Relaxed crystal structures

Ta5Ni2Ge3 (P4/mbm), relaxed in r2SCAN:
{"group": "P4/mbm", "cell": {"a": 6.581, "c": 7.11}, "sites": [["Ta", "2a", 0, 0, 0], ["Ta", "8k", 0.1707, 0.6707, 0.2625], ["Ni", "4h", 0.3709, 0.8709, 0.5], ["Ge", "2b", 0, 0, 0.5], ["Ge", "4g", 0.369, 0.869, 0]]}

Ta5Ni2Ge3 (C2/m), relaxed in r2SCAN:
{"group": "C2/m", "cell": {"a": 8.455, "b": 5.058, "c": 14.336, "beta": 101.52}, "sites": [["Ni", "2a", 0, 0, 0], ["Ta", "4i", 0.3473, 0, 0.0336], ["Ni", "4i", 0.8765, 0, 0.1474], ["Ge", "8j", 0.1281, 0.2503, 0.1404], ["Ta", "4i", 0.4071, 0, 0.2283], ["Ta", "4i", 0.4679, 0, 0.4054], ["Ta", "4i", 0.1039, 0, 0.3182], ["Ta", "4i", 0.7739, 0, 0.3192], ["Ni", "2c", 0, 0, 0.5], ["Ge", "4f", 0.25, 0.25, 0.5]]}

Ta5Ni2Ge3 (P21/m), relaxed in r2SCAN:
{"group": "P2_1/m", "cell": {"a": 9.725, "b": 3.541, "c": 10.248, "beta": 119.01}, "sites": [["Ni", "2e", 0.9323, 0.25, 0.0523], ["Ni", "2e", 0.5304, 0.25, 0.1047], ["Ge", "2e", 0.9186, 0.25, 0.8036], ["Ge", "2e", 0.6612, 0.25, 0.9655], ["Ge", "2e", 0.7938, 0.25, 0.3804], ["Ta", "2e", 0.2936, 0.25, 0.2059], ["Ta", "2e", 0.0737, 0.25, 0.3912], ["Ta", "2e", 0.2021, 0.25, 0.8138], ["Ta", "2e", 0.4307, 0.25, 0.6881], ["Ta", "2e", 0.638, 0.25, 0.5464]]}

Ta5Ni2Ge3 (P21/m), relaxed in r2SCAN:
{"group": "P2_1/m", "cell": {"a": 6.946, "b": 3.523, "c": 12.96, "beta": 103.02}, "sites": [["Ni", "2e", 0.9785, 0.25, 0.104], ["Ni", "2e", 0.9712, 0.25, 0.4094], ["Ge", "2e", 0.199, 0.25, 0.9915], ["Ge", "2e", 0.2382, 0.25, 0.5596], ["Ge", "2e", 0.158, 0.25, 0.2792], ["Ta", "2e", 0.6937, 0.25, 0.8415], ["Ta", "2e", 0.6553, 0.25, 0.5739], ["Ta", "2e", 0.5889, 0.25, 0.0848], ["Ta", "2e", 0.5576, 0.25, 0.3124], ["Ta", "2e", 0.1589, 0.25, 0.7637]]}

Ta5Ni2Ge3 (P21/m), relaxed in r2SCAN:
{"group": "P2_1/m", "cell": {"a": 7.234, "b": 3.595, "c": 12.73, "beta": 110.84}, "sites": [["Ni", "2e", 0.9835, 0.25, 0.0702], ["Ni", "2e", 0.0399, 0.25, 0.7756], ["Ge", "2e", 0.812, 0.25, 0.8765], ["Ge", "2e", 0.7467, 0.25, 0.1484], ["Ge", "2e", 0.8201, 0.25, 0.5916], ["Ta", "2e", 0.3493, 0.25, 0.0236], ["Ta", "2e", 0.3094, 0.25, 0.2874], ["Ta", "2e", 0.4275, 0.25, 0.7751], ["Ta", "2e", 0.885, 0.25, 0.3909], ["Ta", "2e", 0.3956, 0.25, 0.5496]]}

Ta5Ni2Ge3 (Cmc21), relaxed in r2SCAN:
{"group": "Cmc2_1", "cell": {"a": 3.574, "b": 22.458, "c": 7.69}, "sites": [["Ni", "4a", 0, 0.2215, 0.061], ["Ni", "4a", 0, 0.6429, 0.9342], ["Ge", "4a", 0, 0.1162, 0.1202], ["Ge", "4a", 0, 0.7448, 0.8668], ["Ge", "4a", 0, 0.6051, 0.6355], ["Ta", "4a", 0, 0.1896, 0.6609], ["Ta", "4a", 0, 0.668, 0.3371], ["Ta", "4a", 0, 0.0553, 0.8296], ["Ta", "4a", 0, 0.5183, 0.1194], ["Ta", "4a", 0, 0.0645, 0.427]]}

Ta5Ni2Ge3 (C2/m), relaxed in r2SCAN:
{"group": "C2/m", "cell": {"a": 14.034, "b": 3.554, "c": 12.677, "beta": 100.82}, "sites": [["Ta", "4i", 0.2987, 0, 0.3017], ["Ta", "4i", 0.6464, 0, 0.3276], ["Ta", "4i", 0.8479, 0, 0.4913], ["Ta", "4i", 0.9568, 0, 0.2541], ["Ta", "4i", 0.7302, 0, 0.0969], ["Ge", "4i", 0.1218, 0, 0.175], ["Ge", "4i", 0.4832, 0, 0.4057], ["Ge", "4i", 0.3668, 0, 0.1131], ["Ni", "4i", 0.0911, 0, 0.9848], ["Ni", "4i", 0.5301, 0, 0.1031]]}

Ta5Ni2Ge3 (C2/m), relaxed in r2SCAN:
{"group": "C2/m", "cell": {"a": 17.481, "b": 3.525, "c": 10.488, "beta": 106.86}, "sites": [["Ta", "4i", 0.3112, 0, 0.7628], ["Ta", "4i", 0.1789, 0, 0.9742], ["Ta", "4i", 0.0928, 0, 0.6288], ["Ta", "4i", 0.9678, 0, 0.8287], ["Ta", "4i", 0.5463, 0, 0.4013], ["Ni", "4i", 0.7047, 0, 0.5648], ["Ni", "4i", 0.5732, 0, 0.7996], ["Ge", "4i", 0.1574, 0, 0.4089], ["Ge", "4i", 0.7031, 0, 0.7908], ["Ge", "4i", 0.5747, 0, 0.0133]]}

Ta5Ni2Ge3 (P1), relaxed in r2SCAN:
{"group": "P1", "cell": {"a": 5.057, "b": 6.293, "c": 10.205, "alpha": 79.01, "beta": 81.28, "gamma": 77.31}, "sites": [["Ta", "1a", 0, 0, 0], ["Ta", "1a", 0.0422, 0.0684, 0.6929], ["Ta", "1a", 0.1976, 0.5962, 0.6013], ["Ta", "1a", 0.2564, 0.6629, 0.2829], ["Ta", "1a", 0.3816, 0.2034, 0.2007], ["Ta", "1a", 0.4502, 0.2687, 0.8906], ["Ta", "1a", 0.5899, 0.803, 0.8055], ["Ta", "1a", 0.6648, 0.8588, 0.4827], ["Ta", "1a", 0.7922, 0.3952, 0.4027], ["Ta", "1a", 0.8574, 0.4651, 0.0888], ["Ni", "1a", 0.3055, 0.2977, 0.4447], ["Ni", "1a", 0.3434, 0.5726, 0.0424], ["Ni", "1a", 0.7426, 0.7659, 0.2456], ["Ni", "1a", 0.9347, 0.3716, 0.8419], ["Ge", "1a", 0.1079, 0.6768, 0.855], ["Ge", "1a", 0.1523, 0.9792, 0.4437], ["Ge", "1a", 0.5166, 0.8792, 0.0548], ["Ge", "1a", 0.5225, 0.1728, 0.6352], ["Ge", "1a", 0.717, 0.4923, 0.6542], ["Ge", "1a", 0.8934, 0.0837, 0.2452]]}
